Relaxed surfaces of Sb3Sc2Te (P4mm)

Miller indices refer to the conventional cell with roughly a = 4.2 Å, c = 8.7 Å. A slab's termination, or an adsorbate's site, needn't be the most stable one. Unless it was free, the lattice is the bulk crystal's, which may come from another functional.

A (110) slab (15 Sb, 10 Sc and 5 Te atoms), relaxed in r2SCAN:
30
Lattice="5.8547 0 0 0 8.8297 0 0 0 29.5367" pbc="T T F"
Sb 1.232 1.036 7.495
Te 2.973 5.569 8.837
Sb 5.821 3.185 8.88
Sc 2.947 2.644 9.293
Sc 0.057 6.221 9.287
Sb 1.411 8.802 10.151
Sb 4.36 8.771 10.295
Sc 2.921 6.341 11.832
Sc 0.078 2.323 11.87
Sb 2.997 3.249 12.037
Te 5.848 5.381 11.982
Sb 4.401 8.756 13.202
Sb 1.48 8.748 13.323
Sc 3.005 2.301 14.768
Sb 0.096 3.142 14.768
Te 2.894 5.457 14.768
Sc 5.823 6.411 14.768
Sb 1.48 8.748 16.214
Sb 4.401 8.756 16.334
Sb 2.997 3.249 17.499
Te 5.848 5.381 17.554
Sc 0.078 2.323 17.666
Sc 2.921 6.341 17.705
Sb 4.36 8.771 19.242
Sb 1.411 8.802 19.386
Sc 2.947 2.644 20.244
Sc 0.057 6.221 20.25
Sb 5.821 3.185 20.656
Te 2.973 5.569 20.699
Sb 1.232 1.036 22.042

A (110) slab (15 Sb, 10 Sc and 5 Te atoms), relaxed in r2SCAN with the first 12 atoms held:
30
Lattice="5.8547 0 0 0 8.8297 0 0 0 28.0731" pbc="T T F"
Sb 1.464 0.016 11.841
Sb 4.391 0.016 11.841
Sc 0 2.435 13.305
Sb 2.927 3.314 13.305
Te 0 5.497 13.305
Sc 2.927 6.461 13.305
Sb 1.464 0.016 14.768
Sb 4.391 0.016 14.768
Sc 2.927 2.435 16.232
Sb 0 3.314 16.232
Te 2.927 5.497 16.232
Sc 0 6.461 16.232
Sb 2.942 2.956 7.314
Te 0.101 5.66 7.371
Sc 3.044 5.81 7.836
Sc 0.007 2.754 7.862
Sb 4.313 0.031 8.741
Sb 1.412 0.076 8.868
Sc 2.94 2.429 10.47
Sc 0.014 6.46 10.453
Sb 0.007 3.3 10.578
Te 2.946 5.49 10.571
Sb 4.486 0.006 17.871
Sb 1.529 0.078 17.896
Sc 0.012 2.546 18.896
Sc 2.92 6.364 18.941
Sb 2.999 3.319 19.199
Te 0.046 5.561 19.161
Sb 4.224 8.361 20.728
Sb 1.902 1.185 20.764

A (001) slab (6 Sb, 4 Sc and 2 Te atoms), relaxed in r2SCAN with the first 4 atoms held:
12
Lattice="4.1399 0 0 0 4.1399 0 0 0 30.14" pbc="T T F"
Sb 2.07 0 13.86
Sb 0 2.07 13.86
Sc 0 0 16.28
Sb 2.07 2.07 17.158
Sc 0 0 7.739
Sb 2.07 2.07 7.671
Te 0 0 10.556
Sc 2.07 2.07 11.432
Te 0 0 19.335
Sc 2.07 2.07 20.282
Sb 2.07 0 22.756
Sb 0 2.07 22.756

A (111) slab (15 Sb, 10 Sc and 5 Te atoms), relaxed in r2SCAN with the first 8 atoms held:
30
Lattice="5.8547 0 0 2.9273 9.3024 0 0 0 27.2813" pbc="T T F"
Sc 5.855 5.212 11.495
Sc 5.855 0.469 13.007
Sb 2.927 1.303 13.284
Sb 4.391 7.014 13.635
Sb 7.318 7.014 13.635
Te 5.855 3.376 13.971
Sc 2.927 4.29 14.274
Sc 5.855 8.85 15.786
Sb 2.602 0.098 7.408
Sb 2.928 2.864 7.413
Sc 5.85 2.554 7.893
Sb 8.391 8.781 7.984
Te 5.804 5.398 8.392
Sc 2.886 5.952 9.044
Sc 2.966 1.296 10.346
Sb 5.886 2.104 10.601
Sb 4.404 7.951 10.784
Sb 7.362 7.954 10.825
Te 2.915 4.209 11.297
Sb 5.864 0.507 15.944
Te 2.915 2.488 16.644
Sb 4.181 6.098 16.598
Sb 7.115 6.133 16.764
Sc 5.809 3.374 16.893
Sc 2.988 8.387 18.342
Sb 5.913 8.915 18.925
Sc 3.11 2.499 19.408
Sb 3.817 5.492 19.45
Te 6.028 2.194 19.637
Sb 6.748 6.29 19.801

A (101) slab (24 Sb, 16 Sc and 8 Te atoms), relaxed in r2SCAN with the first 20 atoms held:
48
Lattice="8.2798 0 0 4.1399 9.7521 0 0 0 28.9461" pbc="T T F"
Sb 2.07 3.501 11.672
Sb 6.21 3.501 11.672
Sc 6.21 6.538 12.534
Sc 10.35 6.538 12.534
Sc 4.14 1.31 12.7
Sc 8.28 1.31 12.7
Sb 4.14 4.379 13.547
Sb 8.28 4.379 13.547
Te 4.14 8.29 13.999
Te 8.28 8.29 13.999
Sb 2.07 1.393 14.947
Sb 6.21 1.393 14.947
Sb 6.21 5.258 15.421
Sb 10.35 5.258 15.421
Sc 6.21 8.296 16.283
Sc 10.35 8.296 16.283
Sc 4.14 3.067 16.448
Sc 8.28 3.067 16.448
Sb 4.14 6.137 17.295
Sb 8.28 6.137 17.295
Sb 10.707 7.277 7.338
Sb 7.929 7.024 7.531
Sb 2.064 1.933 7.567
Sb 6.193 1.922 7.611
Sc 6.297 4.794 9.026
Sc 10.275 4.892 8.964
Sc 8.384 9.514 9.137
Sc 12.233 9.418 9.165
Sb 8.294 2.581 9.505
Sb 4.106 2.659 9.486
Te 4.253 6.577 10.13
Te 8.228 6.533 10.423
Sb 6.202 9.447 11.138
Sb 10.327 9.427 11.277
Te 4.143 0.243 17.687
Te 8.281 0.243 17.692
Sb 2.067 3.192 18.614
Sb 6.211 3.192 18.614
Sb 6.21 7.11 19.474
Sb 10.353 7.106 19.468
Sc 2.076 0.363 19.899
Sc 6.209 0.358 19.9
Sc 4.137 4.712 19.918
Sc 8.28 4.717 19.917
Te 4.144 2.017 21.24
Te 8.282 2.017 21.233
Sb 4.138 7.572 21.405
Sb 8.285 7.593 21.398
